Relaxed structures: Pm-3m Ti3InN(100) on Fm-3m Cu(110)

3 cells of Ti3InN(100) on 6 of Cu(110), with [010] along [1-1-2]; the film is strained by +4.6% and −1.4% in the plane and −1.6% along its normal. The learned potential PET-MAD placed the film on the substrate, for up to three pairs of terminations. DFT then relaxed up to 6 Å on each side of the interface, with the rest of the substrate held and the rest of the film rigid, and the same atoms of each slab alone.

The interface (60 Cu, 9 In, 9 N and 27 Ti atoms), relaxed in r2SCAN+rVV10:
105
Lattice="2.5239 3.5694 0 -10.0957 7.1388 0 0 0 38.4" pbc="T T F"
Cu -1.258 1.783 7.492
Cu -6.306 5.352 7.492
Cu -3.782 5.352 7.492
Cu -1.258 5.352 7.492
Cu -8.83 8.921 7.492
Cu -6.306 8.921 7.492
Cu -5.044 3.568 8.627
Cu -2.52 3.568 8.627
Cu 0.004 3.568 8.627
Cu -10.092 7.137 8.627
Cu -7.568 7.137 8.627
Cu -5.044 7.137 8.627
Cu -1.257 1.785 9.924
Cu -6.305 5.354 9.924
Cu -3.781 5.354 9.924
Cu -1.257 5.354 9.924
Cu -8.829 8.924 9.924
Cu -6.305 8.924 9.924
Cu 0.001 0 11.159
Cu -5.046 3.569 11.159
Cu -2.523 3.569 11.159
Cu 0.001 3.569 11.159
Cu -7.57 7.139 11.159
Cu -5.046 7.139 11.159
Cu -1.262 1.785 12.398
Cu 1.262 1.785 12.398
Cu -6.31 5.354 12.398
Cu -3.786 5.354 12.398
Cu -1.262 5.354 12.398
Cu -6.31 8.924 12.398
Cu -2.571 3.516 13.65
Cu -0.023 3.54 13.646
Cu -2.563 7.094 13.633
Cu -10.091 7.14 13.664
Cu -5.06 7.142 13.677
Cu -7.567 7.176 13.673
Cu -1.31 1.723 14.904
Cu 1.256 1.818 14.924
Cu -3.88 5.241 14.927
Cu -1.353 5.226 14.89
Cu -6.337 5.368 14.852
Cu -6.283 8.999 14.966
Cu -2.678 3.343 16.148
Cu -2.661 6.953 16.072
Cu -0.001 0.067 16.2
Cu -0.092 3.492 16.167
Cu -5.064 7.164 16.226
Cu -7.539 7.303 16.209
Cu -6.325 5.414 17.21
Cu -1.603 5.057 17.424
Cu -1.43 1.687 17.475
Cu 1.298 1.904 17.516
Cu -4.03 4.947 17.457
Cu -6.198 9.189 17.571
Cu -3.091 6.828 18.433
Cu -0.221 3.478 18.624
Cu -7.324 7.415 18.697
Cu 0.022 0.205 18.805
Cu -3.06 3.076 18.795
Cu -6.776 5.11 19.378
Ti -1.933 4.757 20.31
Ti -1.552 1.641 20.363
Ti 1.261 2.074 20.379
N -0.322 3.438 20.603
Ti -4.798 4.065 20.616
N -3.622 5.815 20.631
Ti -8.578 6.192 20.598
Ti -5.391 6.852 20.639
N -7.209 7.97 20.662
In -0.029 0.361 22.625
In -3.249 2.743 22.629
Ti -0.385 3.364 22.647
In -6.698 5.095 22.64
Ti -3.602 5.697 22.702
Ti -7.235 8.078 22.708
Ti -1.663 1.522 24.732
Ti 1.267 2.12 24.736
N -0.4 3.308 24.701
Ti -4.996 3.887 24.7
N -3.759 5.687 24.722
Ti -8.412 6.295 24.687
Ti -5.447 6.879 24.669
N -7.137 8.069 24.73
Ti -2.061 4.503 24.753
In 0.02 0.331 26.762
In -3.345 2.71 26.762
Ti -0.401 3.304 26.756
In -6.711 5.09 26.762
Ti -3.766 5.683 26.756
Ti -7.131 8.063 26.756
Ti 1.277 2.117 28.85
N -0.408 3.305 28.773
Ti -2.088 4.496 28.85
N -3.773 5.684 28.773
Ti -5.454 6.876 28.85
N -7.139 8.064 28.773
Ti -1.665 1.517 28.857
Ti -5.03 3.896 28.857
Ti -8.396 6.276 28.857
Ti -0.403 3.302 30.779
Ti -3.768 5.681 30.779
Ti -7.133 8.061 30.779
In 0.017 0.332 30.92
In -3.348 2.711 30.92
In -6.714 5.091 30.92

The strained slab of Pm-3m Ti3InN(100) alone (9 In, 9 N and 27 Ti atoms), relaxed in r2SCAN+rVV10:
45
Lattice="2.5239 3.5694 0 -10.0957 7.1388 0 0 0 24" pbc="T T F"
N -0.473 3.013 6.795
N -3.838 5.393 6.795
N -7.203 7.773 6.795
Ti -1.735 1.229 7.058
Ti 1.209 1.824 7.055
Ti -5.1 3.609 7.058
Ti -2.156 4.204 7.055
Ti -8.466 5.988 7.058
Ti -5.521 6.583 7.056
In -0.052 0.039 8.977
In -3.417 2.418 8.977
Ti -0.473 3.013 8.973
In -6.782 4.798 8.977
Ti -3.838 5.393 8.974
Ti -7.203 7.773 8.974
Ti -1.733 1.23 11.016
Ti 1.211 1.824 11.006
N -0.471 3.015 11.009
Ti -5.099 3.608 11.016
Ti -2.154 4.203 11.006
N -3.837 5.393 11.009
Ti -8.465 5.987 11.016
Ti -5.52 6.583 11.006
N -7.203 7.772 11.009
In -0.052 0.04 13.061
In -3.417 2.42 13.061
Ti -0.472 3.013 13.055
In -6.782 4.799 13.061
Ti -3.838 5.393 13.055
Ti -7.203 7.772 13.055
Ti 1.205 1.826 15.149
N -0.48 3.014 15.072
Ti -2.16 4.206 15.149
N -3.845 5.394 15.072
Ti -5.525 6.585 15.149
N -7.21 7.773 15.072
Ti 0.787 4.796 15.156
Ti -2.578 7.175 15.156
Ti -5.943 9.555 15.156
Ti -0.475 3.011 17.078
Ti -3.84 5.391 17.078
Ti -7.205 7.77 17.078
In -0.055 0.041 17.219
In -3.42 2.421 17.219
In -6.786 4.8 17.219

The interface (60 Cu, 9 In, 9 N and 27 Ti atoms), relaxed in r2SCAN+rVV10:
105
Lattice="2.5239 3.5694 0 -10.0957 7.1388 0 0 0 38.4" pbc="T T F"
Cu -1.258 1.783 7.524
Cu -6.306 5.352 7.524
Cu -3.782 5.352 7.524
Cu -1.258 5.352 7.524
Cu -8.83 8.921 7.524
Cu -6.306 8.921 7.524
Cu -5.044 3.568 8.659
Cu -2.52 3.568 8.659
Cu 0.004 3.568 8.659
Cu -10.092 7.137 8.659
Cu -7.568 7.137 8.659
Cu -5.044 7.137 8.659
Cu -1.257 1.785 9.957
Cu -6.305 5.354 9.957
Cu -3.781 5.354 9.957
Cu -1.257 5.354 9.957
Cu -8.829 8.924 9.957
Cu -6.305 8.924 9.957
Cu 0.001 0 11.191
Cu -5.046 3.569 11.191
Cu -2.523 3.569 11.191
Cu 0.001 3.569 11.191
Cu -7.57 7.139 11.191
Cu -5.046 7.139 11.191
Cu -1.262 1.785 12.43
Cu 1.262 1.785 12.43
Cu -6.31 5.354 12.43
Cu -3.786 5.354 12.43
Cu -1.262 5.354 12.43
Cu -6.31 8.924 12.43
Cu 0.009 0.016 13.692
Cu -2.554 3.528 13.678
Cu -0.014 3.549 13.687
Cu -2.543 7.126 13.652
Cu -7.555 7.185 13.708
Cu -5.046 7.166 13.672
Cu -1.294 1.743 14.942
Cu -3.824 5.309 14.912
Cu -1.316 5.259 14.939
Cu -6.314 5.413 14.945
Cu 1.273 1.827 14.974
Cu -6.28 9.031 14.979
Cu -2.592 7.072 16.059
Cu -5.04 7.206 16.12
Cu 0.01 0.089 16.239
Cu -2.625 3.424 16.172
Cu -0.055 3.496 16.221
Cu -7.505 7.317 16.249
Cu -3.902 5.22 17.391
Cu -1.369 1.688 17.535
Cu -1.417 5.11 17.452
Cu -6.299 5.489 17.477
Cu 1.28 1.928 17.558
Cu -6.216 9.226 17.554
Cu -2.66 6.961 18.384
Cu -4.979 7.285 18.481
Cu -2.835 3.279 18.675
Cu -0.223 3.493 18.848
Cu -7.367 7.484 18.773
Cu 0.057 0.188 18.866
Ti -1.597 1.714 20.435
In 1.334 2.041 20.454
In -2.033 4.832 20.483
Ti -8.364 6.026 20.564
Ti -5.046 4.111 20.679
In -5.475 6.849 20.836
Ti 0.001 0.373 22.502
N -1.611 1.62 22.517
Ti -0.353 3.409 22.513
Ti -3.256 2.83 22.6
N -8.425 6.305 22.584
N -4.975 3.999 22.659
Ti -3.679 5.761 22.743
Ti -7.204 8.107 22.69
Ti -6.728 5.131 22.777
Ti -1.623 1.584 24.622
In 1.258 2.204 24.648
Ti -4.954 3.952 24.686
In -2.009 4.556 24.665
Ti -8.464 6.383 24.657
In -5.451 6.939 24.698
Ti 0.031 0.405 26.714
N -1.65 1.596 26.699
Ti -3.334 2.784 26.714
Ti -0.383 3.375 26.715
N -5.015 3.976 26.699
Ti -6.699 5.164 26.714
Ti -3.748 5.755 26.715
N -8.38 6.355 26.699
Ti -7.114 8.134 26.715
In 1.3 2.188 28.749
In -2.065 4.567 28.749
In -5.431 6.947 28.749
Ti -1.647 1.591 28.76
Ti -5.012 3.971 28.76
Ti -8.377 6.35 28.76
Ti 0.04 0.398 30.689
Ti -3.326 2.777 30.689
Ti -0.385 3.372 30.706
Ti -6.691 5.157 30.689
Ti -3.75 5.752 30.706
Ti -7.115 8.132 30.706
N -1.643 1.588 30.944
N -5.008 3.968 30.944
N -8.373 6.348 30.944

The strained slab of Pm-3m Ti3InN(100) alone (9 In, 9 N and 27 Ti atoms), relaxed in r2SCAN+rVV10:
45
Lattice="2.5239 3.5694 0 -10.0957 7.1388 0 0 0 24" pbc="T T F"
In 1.27 2.206 6.783
In -2.095 4.585 6.76
In -5.459 6.963 6.773
Ti -1.68 1.614 6.891
Ti -5.036 3.987 6.891
Ti -8.402 6.367 6.89
Ti 0.008 0.421 8.916
N -1.675 1.61 8.879
Ti -3.357 2.8 8.917
N -5.039 3.989 8.879
Ti -6.721 5.178 8.916
N -8.404 6.369 8.878
Ti -0.414 3.396 8.95
Ti -3.777 5.774 8.95
Ti -7.142 8.153 8.95
Ti -1.675 1.61 10.933
Ti -5.04 3.99 10.933
Ti -8.405 6.369 10.932
In 1.27 2.205 10.954
In -2.095 4.585 10.955
In -5.46 6.964 10.954
Ti 0.004 0.422 12.994
N -1.677 1.614 12.978
Ti -3.361 2.802 12.994
Ti -0.41 3.393 12.994
N -5.042 3.993 12.978
Ti -6.726 5.182 12.994
Ti -3.776 5.772 12.994
N -8.407 6.373 12.978
Ti -7.141 8.152 12.994
Ti -1.674 1.609 15.039
In 1.272 2.206 15.028
Ti -5.039 3.988 15.039
In -2.093 4.585 15.028
Ti -8.404 6.368 15.039
In -5.458 6.965 15.028
Ti 0.013 0.415 16.969
Ti -3.353 2.795 16.969
Ti -0.412 3.39 16.986
Ti -6.718 5.174 16.969
Ti -3.777 5.77 16.986
Ti -7.142 8.149 16.986
N -1.67 1.606 17.223
N -5.035 3.986 17.223
N -8.4 6.365 17.223
